Relaxed structures: CaBi

Biaxial strain was applied to CaBi in the (0001) plane. Positive strain is tensile. The atoms and the rest of the lattice relaxed, so that the only stress is the imposed one.

CaBi (P63/mmc), relaxed in LDA (GPAW):
{"group": "P6_3/mmc", "cell": {"a": 4.776, "c": 6.561}, "sites": [["Bi", "2a", 0, 0, 0], ["Ca", "2c", "1/3", "2/3", 0.25]]}

CaBi (P63/mmc), relaxed in vdW-DF3-opt2 (Quantum ESPRESSO):
{"group": "P6_3/mmc", "cell": {"a": 4.847, "c": 6.681}, "sites": [["Bi", "2a", 0, 0, 0], ["Ca", "2c", "1/3", "2/3", 0.25]]}

CaBi (P63/mmc), relaxed in r2SCAN+SOC (our DFT code):
{"group": "P6_3/mmc", "cell": {"a": 4.863, "c": 6.778}, "sites": [["Bi", "2a", 0, 0, 0], ["Ca", "2c", "1/3", "2/3", 0.25]]}

CaBi (P63/mmc), relaxed in HSE06 (our DFT code):
{"group": "P6_3/mmc", "cell": {"a": 4.976, "c": 6.499}, "sites": [["Bi", "2a", 0, 0, 0], ["Ca", "2c", "1/3", "2/3", 0.25]]}

CaBi (P63/mmc), -1.6% biaxial strain in the (0001) plane, relaxed in r2SCAN (our DFT code):
{"group": "P6_3/mmc", "cell": {"a": 4.817, "c": 6.736}, "sites": [["Bi", "2a", 0, 0, 0], ["Ca", "2c", "1/3", "2/3", 0.25]]}

CaBi (P63/mmc), -1.6% biaxial strain in the (0001) plane, relaxed in PBEsol (our DFT code):
{"group": "P6_3/mmc", "cell": {"a": 4.768, "c": 6.664}, "sites": [["Bi", "2a", 0, 0, 0], ["Ca", "2c", "1/3", "2/3", 0.25]]}

CaBi (P63/mmc), -1.6% biaxial strain in the (0001) plane, relaxed in LDA (GPAW):
{"group": "P6_3/mmc", "cell": {"a": 4.699, "c": 6.595}, "sites": [["Bi", "2a", 0, 0, 0], ["Ca", "2c", "1/3", "2/3", 0.25]]}

CaBi (P63/mmc), -1.6% biaxial strain in the (0001) plane, relaxed in r2SCAN+SOC (our DFT code):
{"group": "P6_3/mmc", "cell": {"a": 4.785, "c": 6.819}, "sites": [["Bi", "2a", 0, 0, 0], ["Ca", "2c", "1/3", "2/3", 0.25]]}

CaBi (P63/mmc), -1.6% biaxial strain in the (0001) plane, relaxed in HSE06 (our DFT code):
{"group": "P6_3/mmc", "cell": {"a": 4.896, "c": 6.523}, "sites": [["Bi", "2a", 0, 0, 0], ["Ca", "2c", "1/3", "2/3", 0.25]]}

CaBi (P63/mmc), -0.8% biaxial strain in the (0001) plane, relaxed in r2SCAN (our DFT code):
{"group": "P6_3/mmc", "cell": {"a": 4.857, "c": 6.72}, "sites": [["Bi", "2a", 0, 0, 0], ["Ca", "2c", "1/3", "2/3", 0.25]]}

CaBi (P63/mmc), -0.8% biaxial strain in the (0001) plane, relaxed in PBEsol (our DFT code):
{"group": "P6_3/mmc", "cell": {"a": 4.807, "c": 6.648}, "sites": [["Bi", "2a", 0, 0, 0], ["Ca", "2c", "1/3", "2/3", 0.25]]}

CaBi (P63/mmc), -0.8% biaxial strain in the (0001) plane, relaxed in LDA (GPAW):
{"group": "P6_3/mmc", "cell": {"a": 4.737, "c": 6.578}, "sites": [["Bi", "2a", 0, 0, 0], ["Ca", "2c", "1/3", "2/3", 0.25]]}

CaBi (P63/mmc), -0.8% biaxial strain in the (0001) plane, relaxed in r2SCAN+SOC (our DFT code):
{"group": "P6_3/mmc", "cell": {"a": 4.824, "c": 6.798}, "sites": [["Bi", "2a", 0, 0, 0], ["Ca", "2c", "1/3", "2/3", 0.25]]}

CaBi (P63/mmc), -0.8% biaxial strain in the (0001) plane, relaxed in HSE06 (our DFT code):
{"group": "P6_3/mmc", "cell": {"a": 4.936, "c": 6.51}, "sites": [["Bi", "2a", 0, 0, 0], ["Ca", "2c", "1/3", "2/3", 0.25]]}

CaBi (P63/mmc), +0.8% biaxial strain in the (0001) plane, relaxed in r2SCAN (our DFT code):
{"group": "P6_3/mmc", "cell": {"a": 4.935, "c": 6.693}, "sites": [["Bi", "2a", 0, 0, 0], ["Ca", "2c", "1/3", "2/3", 0.25]]}

CaBi (P63/mmc), +0.8% biaxial strain in the (0001) plane, relaxed in PBEsol (our DFT code):
{"group": "P6_3/mmc", "cell": {"a": 4.885, "c": 6.62}, "sites": [["Bi", "2a", 0, 0, 0], ["Ca", "2c", "1/3", "2/3", 0.25]]}

CaBi (P63/mmc), +0.8% biaxial strain in the (0001) plane, relaxed in LDA (GPAW):
{"group": "P6_3/mmc", "cell": {"a": 4.814, "c": 6.547}, "sites": [["Bi", "2a", 0, 0, 0], ["Ca", "2c", "1/3", "2/3", 0.25]]}

CaBi (P63/mmc), +0.8% biaxial strain in the (0001) plane, relaxed in r2SCAN+SOC (our DFT code):
{"group": "P6_3/mmc", "cell": {"a": 4.902, "c": 6.761}, "sites": [["Bi", "2a", 0, 0, 0], ["Ca", "2c", "1/3", "2/3", 0.25]]}

CaBi (P63/mmc), +0.8% biaxial strain in the (0001) plane, relaxed in HSE06 (our DFT code):
{"group": "P6_3/mmc", "cell": {"a": 5.015, "c": 6.49}, "sites": [["Bi", "2a", 0, 0, 0], ["Ca", "2c", "1/3", "2/3", 0.25]]}

CaBi (P63/mmc), +1.6% biaxial strain in the (0001) plane, relaxed in r2SCAN (our DFT code):
{"group": "P6_3/mmc", "cell": {"a": 4.974, "c": 6.68}, "sites": [["Bi", "2a", 0, 0, 0], ["Ca", "2c", "1/3", "2/3", 0.25]]}

CaBi (P63/mmc), +1.6% biaxial strain in the (0001) plane, relaxed in PBEsol (our DFT code):
{"group": "P6_3/mmc", "cell": {"a": 4.923, "c": 6.608}, "sites": [["Bi", "2a", 0, 0, 0], ["Ca", "2c", "1/3", "2/3", 0.25]]}

CaBi (P63/mmc), +1.6% biaxial strain in the (0001) plane, relaxed in LDA (GPAW):
{"group": "P6_3/mmc", "cell": {"a": 4.852, "c": 6.533}, "sites": [["Bi", "2a", 0, 0, 0], ["Ca", "2c", "1/3", "2/3", 0.25]]}

CaBi (P63/mmc), +1.6% biaxial strain in the (0001) plane, relaxed in vdW-DF3-opt2 (Quantum ESPRESSO):
{"group": "P6_3/mmc", "cell": {"a": 4.924, "c": 6.656}, "sites": [["Bi", "2a", 0, 0, 0], ["Ca", "2c", "1/3", "2/3", 0.25]]}

CaBi (P63/mmc), +1.6% biaxial strain in the (0001) plane, relaxed in r2SCAN+SOC (our DFT code):
{"group": "P6_3/mmc", "cell": {"a": 4.941, "c": 6.745}, "sites": [["Bi", "2a", 0, 0, 0], ["Ca", "2c", "1/3", "2/3", 0.25]]}

CaBi (P63/mmc), +1.6% biaxial strain in the (0001) plane, relaxed in HSE06 (our DFT code):
{"group": "P6_3/mmc", "cell": {"a": 5.055, "c": 6.483}, "sites": [["Bi", "2a", 0, 0, 0], ["Ca", "2c", "1/3", "2/3", 0.25]]}

CaBi (P63/mmc), +1.6% biaxial strain in the (0001) plane, other dimensions held, relaxed in r2SCAN (our DFT code):
{"group": "P6_3/mmc", "cell": {"a": 4.974, "c": 6.706}, "sites": [["Bi", "2a", 0, 0, 0], ["Ca", "2c", "1/3", "2/3", 0.25]]}

CaBi (P63/mmc), +1.6% biaxial strain in the (0001) plane, other dimensions held, relaxed in PBEsol (our DFT code):
{"group": "P6_3/mmc", "cell": {"a": 4.923, "c": 6.633}, "sites": [["Bi", "2a", 0, 0, 0], ["Ca", "2c", "1/3", "2/3", 0.25]]}

CaBi (P63/mmc), +1.6% biaxial strain in the (0001) plane, other dimensions held, relaxed in LDA (GPAW):
{"group": "P6_3/mmc", "cell": {"a": 4.852, "c": 6.562}, "sites": [["Bi", "2a", 0, 0, 0], ["Ca", "2c", "1/3", "2/3", 0.25]]}

CaBi (P63/mmc), +1.6% biaxial strain in the (0001) plane, other dimensions held, relaxed in r2SCAN+SOC (our DFT code):
{"group": "P6_3/mmc", "cell": {"a": 4.941, "c": 6.778}, "sites": [["Bi", "2a", 0, 0, 0], ["Ca", "2c", "1/3", "2/3", 0.25]]}

CaBi (P63/mmc), +1.6% biaxial strain in the (0001) plane, other dimensions held, relaxed in HSE06 (our DFT code):
{"group": "P6_3/mmc", "cell": {"a": 5.055, "c": 6.499}, "sites": [["Bi", "2a", 0, 0, 0], ["Ca", "2c", "1/3", "2/3", 0.25]]}
